Relaxed crystal structures

MnFeO2 (C2/m), relaxed in r2SCAN+U+rVV10:
{"group": "C2/m", "cell": {"a": 5.366, "b": 3.116, "c": 6.054, "beta": 124.18}, "sites": [["Fe", "2a", 0, 0, 0], ["Mn", "2c", 0, 0, 0.5], ["O", "4i", 0.5041, 0, 0.2443]]}

NiFeO2 (C2/m), relaxed in r2SCAN+U+rVV10:
{"group": "C2/m", "cell": {"a": 5.161, "b": 3.025, "c": 6.146, "beta": 126.8}, "sites": [["Fe", "2a", 0, 0, 0], ["Ni", "2c", 0, 0, 0.5], ["O", "4i", 0.4936, 0, 0.2603]]}

BaFeO3 (Pm-3m), relaxed in r2SCAN+U+rVV10:
{"group": "Pm-3m", "cell": {"a": 3.947}, "sites": [["Ba", "1a", 0, 0, 0], ["Fe", "1b", 0.5, 0.5, 0.5], ["O", "3c", 0, 0.5, 0.5]]}

LiFe2O3 (P2), relaxed in r2SCAN+U+rVV10:
{"group": "P2", "cell": {"a": 5.195, "b": 2.99, "c": 7.321, "beta": 90.4}, "sites": [["Li", "1a", 0, 0, 0], ["Li", "1c", 0.5, 0.4714, 0], ["Fe", "2e", 0.1606, 0.5022, 0.6853], ["Fe", "2e", 0.3371, 0.9846, 0.3209], ["O", "1b", 0, 0.9676, 0.5], ["O", "1d", 0.5, 0.452, 0.5], ["O", "2e", 0.158, 0.5079, 0.1746], ["O", "2e", 0.3154, 0.0027, 0.8228]]}
